Relaxed structures: Pnnm FeP2(101) on P4/nmm LaOBr(001)

1 cell of FeP2(101) on 2 of LaOBr(001), with [010] along [110]; the film is strained by +4.3% and +4.2% in the plane and −1.5% along its normal. The learned potential PET-MAD placed the film on the substrate, for up to three pairs of terminations. DFT then relaxed up to 6 Å on each side of the interface, with the rest of the substrate held and the rest of the film rigid, and the same atoms of each slab alone.

The interface (12 Br, 20 Fe, 12 La, 12 O and 40 P atoms), relaxed in r2SCAN+rVV10:
96
Lattice="4.1433 4.1433 0 -4.1433 4.1433 0 0 0 57.6" pbc="T T F"
Br -2.073 4.146 6.835
Br 2.07 4.146 6.835
La 0.003 2.072 8.423
La 0.003 6.215 8.423
O -2.067 2.072 9.618
O -4.136 4.145 9.62
O 0.007 4.145 9.62
O -2.067 6.216 9.618
La -2.071 4.146 10.82
La 2.073 4.146 10.82
Br 0 2.072 12.312
Br 0 6.215 12.312
Br -2.072 4.143 14.337
Br 2.072 4.143 14.337
La 0 2.072 15.831
La 0 6.215 15.831
O 0 0 17.025
O -2.072 2.072 17.025
O 2.072 2.072 17.025
O 0 4.143 17.025
La -2.072 4.143 18.22
La 2.072 4.143 18.22
Br 0 2.072 19.713
Br 0 6.215 19.713
Br -2.072 4.143 21.738
Br 2.072 4.143 21.738
La 0.012 2.068 23.226
La 0.002 6.202 23.226
O -4.134 4.135 24.438
O 0.009 4.136 24.412
O -2.064 6.206 24.412
O 2.08 6.205 24.438
La -2.066 4.119 25.626
La 2.094 4.137 25.623
Br 0.118 2.161 27.084
Br -0.093 6.1 27.086
P -2.336 3.348 29.351
P 2.888 4.421 29.379
Fe -0.277 2.32 29.592
Fe -0.237 6.505 29.589
P 0.695 4.443 29.912
P -2.359 5.529 29.912
P -1.444 2.478 31.474
P -0.391 7.672 31.479
Fe 0.653 1.456 31.908
Fe 0.629 5.577 31.905
P 1.607 3.52 32.307
P -1.437 4.621 32.303
P -0.439 1.461 33.855
P 0.627 6.666 33.856
Fe -2.528 4.612 34.255
Fe 1.614 4.614 34.253
P -0.465 3.621 34.648
P -1.531 6.689 34.65
P -3.628 4.642 36.195
P 1.581 5.714 36.194
Fe -1.562 3.647 36.593
Fe 2.579 3.648 36.592
P 0.501 2.655 36.986
P -0.566 5.723 36.988
P -2.663 3.677 38.533
P 2.546 4.749 38.532
Fe -0.597 2.681 38.931
Fe -0.599 6.826 38.93
P 1.466 1.69 39.324
P 0.399 4.758 39.326
P -1.697 2.712 40.871
P 3.511 3.784 40.87
Fe 0.368 1.716 41.269
Fe 0.367 5.861 41.268
P 1.365 3.793 41.664
P -1.712 4.868 41.662
P -0.732 1.746 43.21
P 0.334 6.961 43.208
Fe -2.81 4.894 43.607
Fe 1.332 4.896 43.606
P 2.33 2.827 44.002
P -0.746 3.902 44.001
P 0.233 0.781 45.548
P 1.299 5.996 45.546
Fe -1.844 3.929 45.945
Fe 2.298 3.93 45.944
P 0.219 2.937 46.339
P -0.848 6.005 46.34
P -2.982 3.974 47.874
P 2.255 5.069 47.873
Fe -0.932 3.005 48.251
Fe -0.916 7.162 48.25
P 1.14 2.011 48.621
P 0.079 5.089 48.623
P -2.031 3.035 50.347
P 3.2 4.125 50.343
Fe 0.085 2.112 50.493
Fe -0.018 6.154 50.493
P 0.933 4.147 50.808
P -2.052 5.307 50.808

The strained slab of Pnnm FeP2(101) alone (20 Fe and 40 P atoms), relaxed in r2SCAN+rVV10:
60
Lattice="4.1433 4.1433 0 -4.1433 4.1433 0 0 0 34.56" pbc="T T F"
P -2.422 3.342 6.496
P 2.882 4.502 6.496
Fe -0.421 2.368 6.797
Fe -0.287 6.644 6.797
P 0.625 4.518 7.004
P -2.438 5.6 7.004
P -1.436 2.431 8.709
P -0.35 7.659 8.709
Fe 0.659 1.438 9.076
Fe 0.643 5.564 9.075
P 1.618 3.52 9.475
P -1.441 4.606 9.474
P -0.447 1.47 11.033
P 0.611 6.67 11.031
Fe -2.54 4.62 11.436
Fe 1.601 4.622 11.434
P -0.477 3.628 11.829
P -1.544 6.697 11.83
P 0.502 0.507 13.376
P 1.568 5.722 13.374
Fe -1.575 3.655 13.774
Fe 2.567 3.656 13.773
P 0.488 2.663 14.167
P -0.579 5.731 14.169
P -2.675 3.685 15.714
P 2.534 4.757 15.713
Fe -0.61 2.689 16.112
Fe -0.611 6.834 16.111
P 1.454 1.698 16.505
P 0.387 4.766 16.507
P -1.71 2.719 18.052
P 3.499 3.791 18.051
Fe 0.356 1.724 18.45
Fe 0.354 5.869 18.449
P 1.352 3.8 18.845
P -1.724 4.875 18.843
P -0.745 1.754 20.391
P 0.321 6.969 20.389
Fe -2.822 4.902 20.788
Fe 1.32 4.903 20.787
P 2.317 2.835 21.183
P -0.759 3.91 21.181
P 0.221 0.788 22.729
P 1.286 6.004 22.727
Fe -1.857 3.936 23.126
Fe 2.285 3.938 23.125
P 0.206 2.945 23.52
P -0.86 6.013 23.521
P -2.994 3.982 25.055
P 2.243 5.076 25.054
Fe -0.945 3.013 25.432
Fe -0.928 7.17 25.431
P 1.127 2.019 25.801
P 0.067 5.097 25.804
P -2.044 3.043 27.527
P 3.187 4.133 27.524
Fe 0.072 2.12 27.674
Fe -0.03 6.162 27.673
P 0.92 4.154 27.989
P -2.064 5.314 27.989
